Relaxed point defects in Sr4SiP4 (P-43n)

Each is one defect in a periodic cell, named by the atoms that it adds and removes. Nearby atoms may have rearranged, and its site needn't be the most stable one. Unless it was free, the lattice is the bulk crystal's, which may come from another functional.

Sr in place of one P atom (P31Si8Sr33, charge +3), relaxed in r2SCAN+rVV10:
72
Lattice="12.4083 0 0 0 12.4083 0 0 0 12.4083" pbc="T T T"
Si 3.066 6.216 0.008
Si 9.337 6.328 0.065
Sr 7.977 1.65 1.152
Sr 4.363 10.725 1.166
P 11.077 1.342 1.334
P 1.783 4.897 1.327
P 8.074 4.858 1.336
P 4.275 7.582 1.331
P 1.276 11.151 1.301
P 10.539 7.568 1.462
Sr 11.146 4.39 1.625
Sr 1.124 8.091 1.626
Sr 1.792 1.809 1.834
Sr 5.005 4.514 1.81
Sr 7.303 7.889 1.843
Sr 10.542 10.649 1.812
P 7.465 10.983 1.804
P 4.902 1.381 1.855
Si 6.202 12.351 3.059
Sr 1.549 5.147 4.186
P 7.642 1.251 4.279
P 4.771 11.056 4.312
Sr 10.79 1.231 4.42
Sr 7.986 4.366 4.361
Sr 4.328 7.949 4.424
Sr 1.65 11.243 4.393
Sr 10.471 7.379 4.563
P 11.053 4.337 4.726
P 1.239 8.056 4.815
P 4.816 4.766 4.919
P 7.345 7.514 4.942
P 10.966 10.586 4.919
Sr 4.622 1.7 4.956
Sr 7.826 10.581 5.01
P 1.571 2.089 5.1
Si 12.388 3.263 6.226
Si 6.129 6.075 6.235
Si 12.329 9.311 6.168
Sr 2.9 4.202 7.083
Sr 7.991 1.717 7.261
P 7.751 4.919 7.383
Sr 4.53 10.516 7.353
P 11.039 1.934 7.532
P 1.372 10.522 7.479
P 4.7 7.085 7.637
P 11.076 8.066 7.611
Sr 10.613 5.065 7.877
Sr 1.735 7.608 7.938
Sr 1.49 0.979 8.035
P 4.579 1.229 7.951
Sr 7.963 7.981 8.015
Sr 10.686 11.22 8.018
P 7.529 11.147 8.053
Sr 5.484 3.913 8.677
Si 6.089 0.066 9.243
P 7.296 1.64 10.375
P 4.857 11.021 10.503
Sr 10.532 1.85 10.602
Sr 5.007 7.852 10.641
Sr 1.774 10.623 10.641
Sr 7.559 4.663 10.831
Sr 11.203 8.079 10.757
Sr 1.129 4.402 10.879
P 10.56 4.987 11.022
P 1.839 7.492 10.981
P 1.252 1.353 11.087
P 8.054 7.683 11.148
P 11.028 11.167 11.084
P 4.299 4.767 11.167
Sr 7.936 10.797 11.196
Sr 4.276 1.584 11.318
Si 12.351 0.045 12.405

Sr in place of one P atom (P31Si8Sr33, charge +5), loosely relaxed in r2SCAN+rVV10:
72
Lattice="12.4083 0 0 0 12.4083 0 0 0 12.4083" pbc="T T T"
Si 12.371 0 0.023
Si 9.304 6.236 0.034
P 1.77 4.777 1.147
Sr 7.952 1.618 1.161
Sr 4.409 10.703 1.189
P 8.057 4.787 1.318
P 1.301 11.123 1.341
P 11.084 1.289 1.355
P 4.265 7.511 1.366
Sr 11.125 4.325 1.527
P 10.555 7.459 1.462
Sr 1.146 8.076 1.623
Sr 1.838 1.75 1.768
Sr 5.019 4.477 1.784
Sr 7.333 7.844 1.837
Sr 10.556 10.542 1.775
P 4.894 1.374 1.898
P 7.494 10.969 1.899
Si 6.19 12.363 3.109
Sr 1.545 5.098 3.865
Sr 10.576 1.013 4.287
P 7.593 1.276 4.362
Sr 7.917 4.374 4.377
Sr 4.386 8.041 4.378
P 4.762 11.093 4.352
Sr 1.673 11.238 4.396
Sr 10.487 7.403 4.549
P 11.065 4.386 4.738
P 11.011 10.486 4.9
P 4.738 4.829 4.99
P 7.39 7.493 4.96
P 1.316 7.886 4.955
Sr 7.817 10.558 5.044
Sr 4.623 1.752 5.051
P 1.643 2.307 5.193
Si 12.159 2.99 5.955
Si 6.107 6.158 6.248
Si 12.386 9.267 6.193
Sr 2.487 5.357 6.711
Sr 7.903 1.711 7.378
Sr 4.595 10.561 7.363
P 1.36 10.698 7.402
P 7.584 4.892 7.467
P 11.123 2 7.579
P 4.695 7.279 7.611
P 11.198 8 7.655
Sr 10.463 5.059 7.88
P 4.748 1.15 8.028
Sr 1.667 1.104 8.064
Sr 7.995 7.994 8.066
P 7.625 11.082 8.088
Sr 10.754 11.185 8.066
Sr 1.837 8.027 8.208
Sr 5.019 4.065 8.358
Si 6.183 12.364 9.319
P 7.419 1.472 10.488
P 4.908 10.943 10.551
Sr 10.542 1.793 10.658
Sr 7.454 4.56 10.729
Sr 5.056 7.835 10.682
Sr 1.833 10.7 10.694
Sr 1.129 4.384 10.773
Sr 11.207 8.016 10.805
P 10.527 4.916 10.972
P 1.842 7.505 11.049
P 1.275 1.329 11.107
P 4.324 4.761 11.115
P 11.081 11.108 11.111
P 8.066 7.631 11.162
Sr 4.373 1.58 11.297
Sr 7.988 10.752 11.262
Si 3.081 6.175 12.386

Sr in place of one P atom (P31Si8Sr33, charge -1), loosely relaxed in r2SCAN+rVV10:
72
Lattice="12.4083 0 0 0 12.4083 0 0 0 12.4083" pbc="T T T"
Si 3.168 6.205 0.001
Si 0.028 12.379 0.001
Sr 8.049 1.612 1.172
P 8.119 4.754 1.187
P 4.369 7.667 1.227
Sr 4.424 10.754 1.167
P 11.153 1.304 1.308
P 1.328 11.058 1.313
P 10.583 7.488 1.38
Sr 11.212 4.391 1.63
P 1.95 4.931 1.598
Sr 1.208 7.976 1.631
Sr 5.048 4.523 1.821
Sr 7.426 7.822 1.764
Sr 10.627 10.572 1.814
P 4.934 1.413 1.871
Sr 1.827 1.762 1.906
P 7.51 10.968 1.864
Si 6.203 12.4 3.107
P 7.617 1.261 4.343
Sr 7.91 4.344 4.254
Sr 4.416 8.02 4.33
P 4.781 11.113 4.33
Sr 10.756 1.168 4.413
Sr 1.645 11.229 4.398
Sr 10.667 7.343 4.468
P 10.917 4.262 4.588
Sr 1.763 5.016 4.658
P 1.34 8.064 4.732
P 1.381 1.885 4.938
P 4.83 4.948 4.86
P 7.595 7.425 4.879
P 10.962 10.487 4.942
Sr 7.858 10.556 5.009
Sr 4.537 1.844 5.061
Si 12.289 3.212 6.135
Si 6.181 6.199 6.169
Si 0.003 9.264 6.185
Sr 4.606 10.711 7.35
Sr 7.804 1.714 7.359
Sr 10.032 4.898 7.446
P 10.951 1.932 7.519
P 7.243 4.769 7.532
P 5.046 7.637 7.485
P 1.394 10.67 7.461
P 11.265 7.838 7.63
Sr 2.139 7.808 7.742
Sr 1.63 1.278 7.981
Sr 8.096 8.031 7.992
Sr 10.78 11.254 8.002
P 4.786 1.312 8.103
Sr 4.304 4.466 8.12
P 7.661 11.089 8.052
Sr 0.333 5.229 8.551
Si 6.232 12.384 9.325
P 4.948 10.948 10.548
P 7.525 1.379 10.562
Sr 10.625 1.821 10.57
Sr 7.417 4.497 10.607
Sr 5.101 7.835 10.58
Sr 1.834 10.567 10.595
Sr 11.257 8.006 10.739
P 10.672 4.889 10.823
P 1.884 7.329 10.831
P 1.352 1.23 11.085
P 8.112 7.599 11.06
P 11.121 11.078 11.085
Sr 4.42 1.623 11.23
P 4.438 4.737 11.23
Sr 8.052 10.729 11.233
Sr 1.336 4.177 11.278
Si 9.376 6.188 12.326

Sr in place of one P atom (P31Si8Sr33, charge +2, atomic moments summing to 0.2 μB), loosely relaxed in r2SCAN+rVV10:
72
Lattice="12.4083 0 0 0 12.4083 0 0 0 12.4083" pbc="T T T"
Si 9.347 6.287 0.029
Si 3.13 6.243 0.057
Sr 7.984 1.664 1.156
Sr 4.364 10.761 1.166
P 11.071 1.311 1.302
P 8.093 4.837 1.318
P 1.276 11.125 1.297
P 1.841 4.902 1.37
P 10.561 7.536 1.43
P 4.311 7.636 1.378
Sr 11.182 4.363 1.585
Sr 1.145 8.06 1.64
Sr 1.797 1.793 1.814
Sr 7.34 7.889 1.803
Sr 10.565 10.611 1.791
P 7.481 10.991 1.816
P 4.908 1.404 1.851
Sr 5.027 4.554 1.91
Si 6.208 12.368 3.055
P 7.613 1.265 4.303
Sr 1.545 5.103 4.272
P 4.778 11.081 4.318
Sr 10.72 1.143 4.368
Sr 7.979 4.367 4.375
Sr 4.341 8.002 4.431
Sr 1.633 11.182 4.385
Sr 10.511 7.344 4.536
P 10.995 4.265 4.649
P 1.257 8.013 4.803
Sr 4.618 1.693 4.944
P 7.419 7.496 4.855
P 10.974 10.507 4.922
P 1.457 1.86 4.972
Sr 7.824 10.582 5.006
P 4.734 4.841 5.107
Si 12.309 3.125 6.109
Si 6.194 6.21 6.221
Si 12.367 9.237 6.195
Sr 2.708 3.582 7.016
Sr 7.875 1.812 7.33
Sr 4.536 10.588 7.371
P 10.97 1.846 7.478
P 7.713 4.964 7.453
P 1.406 10.412 7.505
P 4.931 7.481 7.609
P 11.116 7.999 7.61
Sr 10.681 5.005 7.836
Sr 1.864 7.388 7.916
P 4.628 1.396 8.04
Sr 8.024 8.018 8.035
P 7.529 11.183 8.037
Sr 10.645 11.173 7.981
Sr 1.383 0.833 8.081
Sr 5.101 4.51 8.498
Si 6.112 0.08 9.274
P 7.391 1.533 10.465
P 4.852 11.062 10.513
Sr 10.558 1.833 10.579
Sr 5.051 7.929 10.683
Sr 11.255 8.037 10.738
Sr 1.795 10.571 10.652
Sr 1.234 4.444 10.823
Sr 7.539 4.589 10.766
P 10.584 4.96 10.99
P 1.899 7.516 11.028
P 11.07 11.137 11.047
P 1.277 1.346 11.09
P 8.087 7.674 11.134
Sr 7.968 10.817 11.198
Sr 4.329 1.689 11.267
P 4.449 4.827 11.307
Si 12.367 0.026 12.386

Sr in place of one P atom (P31Si8Sr33, charge +4, atomic moments summing to 0.3 μB), relaxed in r2SCAN+rVV10:
72
Lattice="12.4083 0 0 0 12.4083 0 0 0 12.4083" pbc="T T T"
Si 12.354 0.043 -0.001
Si 3.072 6.221 0.013
Si 9.339 6.33 0.067
Sr 7.959 1.652 1.148
Sr 4.365 10.725 1.163
P 11.073 1.347 1.327
P 1.786 4.888 1.317
P 8.084 4.856 1.34
P 4.275 7.58 1.345
P 1.273 11.153 1.309
P 10.551 7.556 1.466
Sr 11.154 4.395 1.593
Sr 1.132 8.092 1.627
Sr 1.801 1.803 1.818
Sr 5.01 4.513 1.809
Sr 7.304 7.892 1.845
Sr 10.536 10.629 1.794
P 7.468 10.988 1.811
P 4.896 1.383 1.862
Si 6.198 12.352 3.057
Sr 1.593 5.165 4.142
Sr 10.696 1.14 4.329
P 7.628 1.262 4.293
P 4.771 11.065 4.318
Sr 7.959 4.377 4.352
Sr 4.334 7.961 4.429
Sr 1.654 11.225 4.392
Sr 10.458 7.404 4.558
P 11.075 4.355 4.725
P 1.237 8.04 4.826
P 4.808 4.767 4.927
P 7.342 7.513 4.948
P 10.967 10.579 4.924
Sr 4.639 1.705 4.959
Sr 7.815 10.573 5.008
P 1.594 2.128 5.13
Si 12.277 3.118 6.093
Si 6.129 6.078 6.24
Si 12.335 9.303 6.175
Sr 2.891 4.267 7.073
Sr 7.969 1.727 7.277
P 7.755 4.916 7.374
Sr 4.534 10.52 7.36
P 11.07 1.944 7.541
P 1.37 10.532 7.472
P 4.701 7.076 7.649
P 11.088 8.051 7.612
P 4.587 1.243 7.947
Sr 10.592 5.073 7.891
Sr 1.761 7.654 7.966
Sr 7.959 7.981 8.028
Sr 10.692 11.189 8.035
Sr 1.528 0.955 8.064
P 7.535 11.161 8.051
Sr 5.487 3.929 8.683
Si 6.093 0.072 9.25
P 7.303 1.644 10.38
P 4.855 11.028 10.498
Sr 10.531 1.851 10.623
Sr 1.777 10.625 10.648
Sr 5.017 7.858 10.653
Sr 7.557 4.667 10.837
Sr 11.209 8.073 10.761
Sr 1.136 4.407 10.891
P 10.563 4.984 11.017
P 1.845 7.495 10.99
P 1.25 1.358 11.093
P 11.025 11.17 11.09
P 4.304 4.773 11.174
P 8.061 7.685 11.156
Sr 7.928 10.795 11.2
Sr 4.284 1.591 11.319

Si in place of one Sr atom (P32Si9Sr31, charge +2), loosely relaxed in r2SCAN+rVV10:
72
Lattice="12.4083 0 0 0 12.4083 0 0 0 12.4083" pbc="T T T"
Si 12.372 0.056 0.123
Sr 8.024 1.665 1.164
P 1.745 4.766 1.196
Sr 4.435 10.71 1.186
P 7.958 4.816 1.252
P 4.252 7.486 1.318
P 1.357 11.181 1.301
P 11.123 1.382 1.352
P 10.503 7.519 1.395
Sr 11.108 4.428 1.597
Sr 1.097 8.145 1.668
Sr 4.998 4.514 1.829
Sr 7.338 7.846 1.84
P 7.5 10.984 1.84
P 4.93 1.396 1.863
Sr 10.545 10.6 1.87
Sr 1.854 1.689 2.034
Si 6.232 12.389 3.099
P 7.643 1.268 4.324
P 4.801 11.09 4.315
Sr 10.768 1.162 4.432
Sr 8.011 4.379 4.382
Sr 4.379 7.99 4.441
Sr 1.679 11.21 4.471
Sr 1.781 5.018 4.59
Sr 10.586 7.354 4.567
P 11.118 4.308 4.739
P 1.302 8.05 4.784
P 4.877 4.871 4.87
P 7.488 7.507 4.904
P 11.019 10.523 4.907
P 1.443 1.824 4.952
Sr 4.598 1.778 5.05
Sr 7.87 10.578 5.038
Si 0.01 3.106 6.186
Si 6.2 6.178 6.209
Si 0.013 9.279 6.217
Sr 7.91 1.803 7.356
Sr 4.567 10.571 7.368
P 11.033 1.859 7.5
P 7.512 4.863 7.494
P 1.437 10.531 7.509
P 1.292 4.33 7.554
P 4.879 7.449 7.56
P 11.121 8.069 7.626
Sr 4.336 4.329 7.913
Sr 10.675 5.027 7.889
Sr 1.778 7.302 7.922
Sr 1.699 1.233 8
Sr 8.027 7.98 8.019
Sr 10.779 11.258 7.994
P 4.829 1.26 8.078
P 7.655 11.079 8.066
Si 6.278 12.384 9.267
P 7.578 1.408 10.516
Sr 7.407 4.536 10.529
P 4.951 10.999 10.546
Sr 10.703 1.981 10.575
Sr 5.015 7.969 10.585
Sr 1.85 10.639 10.574
Sr 11.253 7.966 10.738
P 10.459 4.978 10.984
P 1.879 7.673 11.026
P 3.931 4.592 11.065
P 7.971 7.655 11.134
P 11.237 11.255 11.064
P 1.466 1.585 11.2
Sr 8.08 10.772 11.226
Sr 4.615 1.513 11.264
Si 2.064 3.613 11.74
Si 2.963 6.3 12.343
Si 9.224 6.237 12.372

One interstitial Si atom (P64Si17Sr64, charge +4), relaxed in r2SCAN+rVV10:
145
Lattice="12.4083 12.4083 0 12.4083 0 -12.4083 0 12.4083 -12.4083" pbc="T T T"
Sr 14.137 14.223 -23.025
Sr 17.445 17.026 -23.026
Sr 19.78 20.295 -23.004
Sr 22.974 22.996 -22.99
Sr 14.004 11.245 -20.382
Sr 10.752 13.58 -20.434
Sr 20.442 16.856 -20.384
Sr 16.791 20.419 -20.443
Sr 14.206 17.449 -20.27
Sr 23.006 19.786 -20.266
P 10.983 10.536 -19.893
P 13.833 14.267 -19.911
P 17.291 17.285 -19.926
P 19.907 19.93 -19.917
Sr 20.271 22.999 -19.813
Sr 16.942 14.224 -19.664
Si 12.409 9.289 -18.613
Si 12.409 15.512 -18.613
Si 18.594 18.613 -18.611
Sr 7.875 14.223 -17.558
Sr 16.942 23.003 -17.558
Sr 16.955 10.591 -17.41
Sr 20.271 14.227 -17.41
P 13.834 10.541 -17.333
P 10.984 14.264 -17.314
P 19.905 17.297 -17.305
P 17.294 19.942 -17.296
P 11.119 8.066 -17.193
P 13.698 16.738 -17.198
Sr 14.224 7.38 -16.961
Sr 10.608 17.449 -16.958
Sr 23.002 17.438 -16.961
Sr 14.21 19.778 -16.958
Sr 10.814 11.243 -16.841
Sr 14.065 13.582 -16.788
Sr 16.791 16.808 -16.78
Sr 20.442 20.37 -16.838
P 7.593 11.146 -16.707
P 17.198 13.698 -16.74
Si 6.205 12.408 -15.499
Si 18.613 12.409 -15.505
P 17.324 11 -14.277
P 19.902 13.818 -14.276
Sr 17.448 7.886 -14.218
Sr 14.252 10.587 -14.233
Sr 10.679 14.223 -14.198
Sr 22.974 14.23 -14.233
Sr 19.779 16.932 -14.218
Sr 7.371 17.026 -14.196
Sr 17.447 20.2 -14.196
Sr 14.139 23.002 -14.198
Sr 13.531 4.436 -14.076
Sr 11.288 7.973 -14.076
Sr 13.585 16.82 -14.067
Sr 11.234 20.406 -14.067
P 5.065 11.154 -13.93
P 7.346 13.663 -13.931
P 10.538 4.913 -13.829
P 14.281 7.496 -13.829
Sr 8.287 10.527 -13.777
Sr 4.124 14.291 -13.777
P 10.521 17.294 -13.803
P 14.298 19.932 -13.804
P 8.058 7.566 -13.732
P 11.163 11.113 -13.739
P 13.742 13.74 -13.709
P 16.747 17.199 -13.69
Sr 20.414 10.754 -13.571
Sr 16.813 14.064 -13.57
Si 9.311 6.191 -12.422
Si 15.507 6.219 -12.422
Si 6.205 12.409 -12.407
Si 12.475 12.41 -12.407
Si 24.752 12.408 -12.407
Si 9.311 18.627 -12.396
Si 15.507 18.599 -12.396
Sr 16.813 10.753 -11.244
Sr 20.414 14.065 -11.243
P 11.077 1.329 -11.105
P 8.068 4.792 -11.125
P 4.353 7.567 -11.083
P 16.749 7.618 -11.125
P 1.247 11.113 -11.075
P 13.741 11.081 -11.105
P 11.163 13.705 -11.074
P 8.056 17.251 -11.084
P 14.293 4.886 -11.016
P 10.524 7.524 -11.016
Sr 4.125 10.528 -11.035
Sr 8.286 14.29 -11.035
P 14.277 17.323 -10.988
P 10.541 19.904 -10.988
P 7.344 11.155 -10.884
P 5.066 13.663 -10.884
Sr 11.231 4.408 -10.751
Sr 13.586 8.002 -10.752
Sr 11.286 16.843 -10.743
Sr 13.532 20.384 -10.744
Sr 7.372 7.792 -10.618
Sr 10.682 10.595 -10.616
Sr 14.253 14.231 -10.583
Sr 17.446 16.931 -10.596
P 19.9 11 -10.538
P 17.326 13.818 -10.538
Si 6.205 12.409 -9.315
Si 18.613 12.409 -9.31
P 7.62 1.292 -8.074
P 4.817 11.145 -8.107
P 17.198 11.118 -8.074
P 7.593 13.673 -8.107
Sr 8.027 4.399 -8.034
Sr 4.376 7.962 -7.976
Sr 14.065 11.238 -8.026
Sr 10.814 13.573 -7.973
Sr 10.612 7.368 -7.862
Sr 14.221 17.439 -7.857
P 11.119 4.326 -7.621
P 1.292 8.069 -7.625
P 13.699 8.083 -7.62
P 11.118 16.747 -7.625
P 4.911 4.887 -7.509
P 7.527 7.533 -7.517
P 10.985 10.551 -7.503
P 13.834 14.281 -7.485
Sr 16.955 14.227 -7.404
Sr 7.876 10.593 -7.256
Si 6.224 6.204 -6.202
Si 12.409 9.306 -6.205
Si 12.409 15.528 -6.205
P 7.524 4.876 -4.887
P 4.913 7.521 -4.897
P 13.834 10.554 -4.906
P 10.984 14.278 -4.924
P 1.289 4.344 -4.784
P 11.119 8.08 -4.79
Sr 4.375 4.447 -4.43
Sr 8.027 8.01 -4.371
Sr 10.753 11.236 -4.38
Sr 14.004 13.575 -4.433
P 4.816 1.262 -4.298
P 7.62 11.12 -4.333
P 1.247 1.297 -1.331
P 4.352 4.844 -1.324
P 8.071 7.619 -1.282
P 11.077 11.078 -1.301

P in place of one Si atom (P65Si15Sr64, charge +1), relaxed in r2SCAN+rVV10:
144
Lattice="12.4083 12.4083 0 12.4083 0 -12.4083 0 12.4083 -12.4083" pbc="T T T"
Sr 14.246 14.245 -22.976
Sr 17.445 16.962 -23.004
Sr 19.782 20.264 -23.006
Sr 22.977 22.978 -22.979
Sr 14.062 11.25 -20.398
Sr 10.755 13.569 -20.397
Sr 20.424 16.801 -20.424
Sr 16.8 20.422 -20.423
Sr 14.218 17.447 -20.267
Sr 23.007 19.78 -20.265
P 10.995 10.546 -19.91
P 13.822 14.273 -19.908
P 17.302 17.3 -19.921
P 19.924 19.923 -19.922
Sr 16.961 14.218 -19.781
Sr 20.265 23.005 -19.777
Si 12.407 9.307 -18.617
Si 12.408 15.511 -18.616
Si 18.612 18.612 -18.611
Sr 16.961 10.599 -17.438
Sr 7.854 14.22 -17.439
Sr 20.263 14.22 -17.445
Sr 16.961 23.006 -17.444
P 13.824 10.547 -17.33
P 10.992 14.269 -17.329
P 19.923 17.303 -17.301
P 17.303 19.922 -17.3
P 11.119 8.068 -17.204
P 13.698 16.748 -17.205
Sr 14.22 7.378 -16.963
Sr 10.597 17.438 -16.963
Sr 23.005 17.443 -16.962
Sr 14.221 19.78 -16.962
Sr 10.755 11.236 -16.801
Sr 14.061 13.579 -16.799
Sr 16.802 16.802 -16.799
Sr 20.424 20.425 -16.802
P 7.614 11.121 -16.744
P 17.202 13.697 -16.747
Si 6.2 12.409 -15.51
Si 18.615 12.41 -15.51
P 4.908 10.995 -14.268
P 17.328 10.993 -14.271
P 7.49 13.823 -14.271
P 19.91 13.821 -14.269
Sr 17.44 7.854 -14.217
Sr 14.221 10.595 -14.221
Sr 10.597 14.223 -14.221
Sr 22.98 14.248 -14.247
Sr 7.375 16.962 -14.218
Sr 19.777 16.962 -14.219
Sr 17.445 20.263 -14.218
Sr 14.246 22.978 -14.246
Sr 13.568 4.42 -14.066
Sr 11.237 8.015 -14.063
Sr 13.577 16.802 -14.065
Sr 11.247 20.398 -14.063
P 10.543 4.909 -13.823
P 14.273 7.488 -13.825
P 10.542 17.33 -13.825
P 14.271 19.909 -13.823
P 8.072 7.614 -13.699
P 11.097 11.097 -13.717
P 13.72 13.719 -13.717
P 16.743 17.202 -13.697
Sr 8.016 10.754 -13.576
Sr 20.399 10.753 -13.567
Sr 4.419 14.062 -13.571
Sr 16.802 14.062 -13.58
P 12.408 0.001 -12.407
Si 9.305 6.202 -12.409
Si 15.51 6.201 -12.408
Si 12.408 12.409 -12.407
Si 9.305 18.617 -12.408
Si 15.511 18.617 -12.409
Sr 4.417 10.755 -11.246
Sr 16.8 10.756 -11.237
Sr 8.015 14.062 -11.237
Sr 20.397 14.063 -11.246
P 11.139 1.268 -11.138
P 8.077 4.774 -11.121
P 4.332 7.635 -11.12
P 16.748 7.614 -11.119
P 1.268 11.14 -11.139
P 13.718 11.098 -11.097
P 11.098 13.718 -11.096
P 8.068 17.203 -11.12
P 14.267 4.908 -10.997
P 10.548 7.487 -10.994
P 14.27 17.329 -10.995
P 10.55 19.908 -10.996
Sr 11.246 4.417 -10.755
Sr 13.581 8.017 -10.756
Sr 11.236 16.799 -10.756
Sr 13.572 20.399 -10.756
Sr 7.38 7.855 -10.598
Sr 10.594 10.595 -10.596
Sr 14.221 14.221 -10.593
Sr 17.439 16.962 -10.596
P 7.486 10.993 -10.543
P 19.906 10.995 -10.545
P 4.909 13.822 -10.548
P 17.329 13.824 -10.546
Si 6.2 12.41 -9.305
Si 18.615 12.408 -9.305
P 7.634 1.289 -8.078
P 4.775 11.118 -8.078
P 17.203 11.117 -8.07
P 7.614 13.699 -8.069
Sr 8.017 4.392 -8.017
Sr 4.39 8.016 -8.017
Sr 14.062 11.241 -8.015
Sr 10.755 13.579 -8.014
Sr 10.599 7.377 -7.856
Sr 14.217 17.442 -7.858
P 11.12 4.328 -7.635
P 1.288 8.082 -7.635
P 13.697 8.074 -7.615
P 11.118 16.745 -7.615
P 4.894 4.892 -7.513
P 7.515 7.515 -7.514
P 10.993 10.543 -7.489
P 13.824 14.276 -7.487
Sr 7.856 10.598 -7.374
Sr 16.962 14.217 -7.378
Si 6.204 6.204 -6.203
Si 12.408 9.307 -6.201
Si 12.407 15.511 -6.201
P 7.514 4.894 -4.893
P 4.894 7.514 -4.892
P 13.822 10.549 -4.909
P 10.994 14.267 -4.909
P 1.289 4.332 -4.777
P 11.121 8.076 -4.775
Sr 4.392 4.391 -4.389
Sr 8.017 8.019 -4.392
Sr 10.754 11.245 -4.418
Sr 14.061 13.57 -4.416
P 4.774 1.287 -4.331
P 7.634 11.122 -4.328
P 1.271 1.27 -1.267
P 4.326 4.774 -1.288
P 8.081 7.634 -1.29
P 11.139 11.139 -1.268

One P vacancy (P63Si16Sr64, charge +2, atomic moments summing to 0.3 μB), relaxed in r2SCAN+rVV10:
143
Lattice="12.4083 12.4083 0 12.4083 0 -12.4083 0 12.4083 -12.4083" pbc="T T T"
Sr 17.473 16.912 -23.167
Sr 14.215 14.214 -23.009
Sr 19.787 20.278 -23.05
Sr 23 23.004 -23.007
Sr 14.043 11.221 -20.432
Sr 10.753 13.581 -20.428
Sr 20.545 16.806 -20.428
Sr 16.798 20.543 -20.417
Sr 14.055 17.475 -20.312
Sr 23.049 19.789 -20.288
P 19.884 19.872 -19.975
P 10.981 10.541 -19.897
P 13.847 14.29 -19.911
Sr 20.27 23.031 -19.787
Sr 16.915 14.055 -19.748
Si 12.404 9.306 -18.611
Si 12.42 15.501 -18.613
Si 18.69 18.688 -18.537
Sr 16.955 10.572 -17.426
Sr 7.857 14.219 -17.443
Sr 20.279 14.172 -17.438
P 17.249 19.877 -17.352
Sr 16.938 23.045 -17.433
P 13.815 10.54 -17.321
P 11.012 14.284 -17.318
P 19.871 17.247 -17.345
P 11.103 8.064 -17.205
P 13.763 16.751 -17.248
Sr 14.22 7.373 -16.96
Sr 10.601 17.442 -16.963
Sr 23.031 17.436 -16.954
Sr 14.174 19.787 -16.946
P 7.613 11.103 -16.751
Sr 10.758 11.245 -16.799
Sr 14.061 13.57 -16.788
Sr 20.466 20.466 -16.758
P 17.189 13.703 -16.743
Sr 16.808 16.797 -16.68
Si 6.206 12.403 -15.51
Si 18.609 12.404 -15.507
P 4.918 10.981 -14.274
P 17.315 10.993 -14.275
P 7.497 13.814 -14.278
P 19.896 13.824 -14.277
Sr 17.444 7.854 -14.213
Sr 14.216 10.6 -14.219
Sr 10.597 14.216 -14.215
Sr 23.005 14.215 -14.224
Sr 19.79 16.937 -14.179
Sr 7.388 16.955 -14.242
Sr 17.438 20.27 -14.192
Sr 14.216 22.999 -14.22
Sr 13.58 4.389 -14.064
Sr 11.246 8.014 -14.059
Sr 13.578 16.802 -14.064
Sr 11.234 20.421 -14.063
P 10.539 4.917 -13.835
P 14.288 7.499 -13.806
P 10.539 17.315 -13.824
P 14.279 19.892 -13.833
P 8.068 7.612 -13.714
P 11.097 11.095 -13.718
P 13.718 13.722 -13.715
P 16.757 17.194 -13.685
Sr 8.017 10.758 -13.571
Sr 20.423 10.754 -13.582
Sr 4.385 14.042 -13.594
Sr 16.8 14.05 -13.559
Si 9.306 6.205 -12.413
Si 15.501 6.203 -12.398
Si 12.408 12.408 -12.407
Si 9.309 18.608 -12.412
Si 15.509 18.612 -12.404
Sr 4.388 10.753 -11.235
Sr 16.801 10.754 -11.238
Sr 8.027 14.06 -11.246
Sr 20.421 14.056 -11.236
P 11.096 1.306 -11.097
P 8.068 4.79 -11.12
P 4.343 7.621 -11.122
P 16.751 7.568 -11.052
P 1.309 11.095 -11.1
P 13.721 11.099 -11.098
P 11.1 13.716 -11.093
P 8.07 17.188 -11.112
P 14.287 4.905 -10.972
P 10.54 7.495 -11.002
P 14.277 17.321 -10.999
P 10.541 19.894 -10.992
Sr 11.221 4.382 -10.775
Sr 13.571 8.028 -10.757
Sr 11.255 16.797 -10.768
Sr 13.581 20.422 -10.761
Sr 7.374 7.857 -10.596
Sr 10.601 10.596 -10.6
Sr 14.221 14.22 -10.595
Sr 17.442 16.956 -10.592
P 7.498 11.01 -10.53
P 19.891 10.984 -10.539
P 4.906 13.844 -10.526
P 17.322 13.818 -10.536
Si 6.204 12.417 -9.314
Si 18.613 12.412 -9.307
P 7.623 1.286 -8.066
P 4.79 11.116 -8.068
P 17.194 11.13 -8.058
P 7.569 13.763 -8.066
Sr 8.01 4.392 -8.018
Sr 4.39 8.008 -8.016
Sr 14.05 11.256 -8.017
Sr 10.754 13.576 -8.014
Sr 10.575 7.387 -7.863
Sr 14.222 17.443 -7.86
P 11.118 4.336 -7.619
P 1.29 8.071 -7.618
P 13.706 8.073 -7.627
P 11.131 16.756 -7.622
P 4.895 4.893 -7.511
P 7.506 7.524 -7.513
P 10.993 10.538 -7.501
P 13.819 14.28 -7.496
Sr 7.855 10.601 -7.373
Sr 16.958 14.222 -7.372
Si 6.205 6.204 -6.202
Si 12.404 9.308 -6.208
Si 12.413 15.509 -6.204
P 7.524 4.893 -4.902
P 4.894 7.503 -4.882
P 13.824 10.54 -4.922
P 10.985 14.275 -4.924
P 1.286 4.343 -4.787
P 11.115 8.063 -4.799
Sr 4.392 4.388 -4.398
Sr 8.015 8.014 -4.392
Sr 10.755 11.232 -4.391
Sr 14.057 13.58 -4.394
P 4.791 1.286 -4.338
P 7.611 11.116 -4.343
P 1.308 1.309 -1.311
P 4.337 4.789 -1.291
P 8.067 7.61 -1.293
P 11.095 11.094 -1.31
Si 12.406 12.405 -0.001
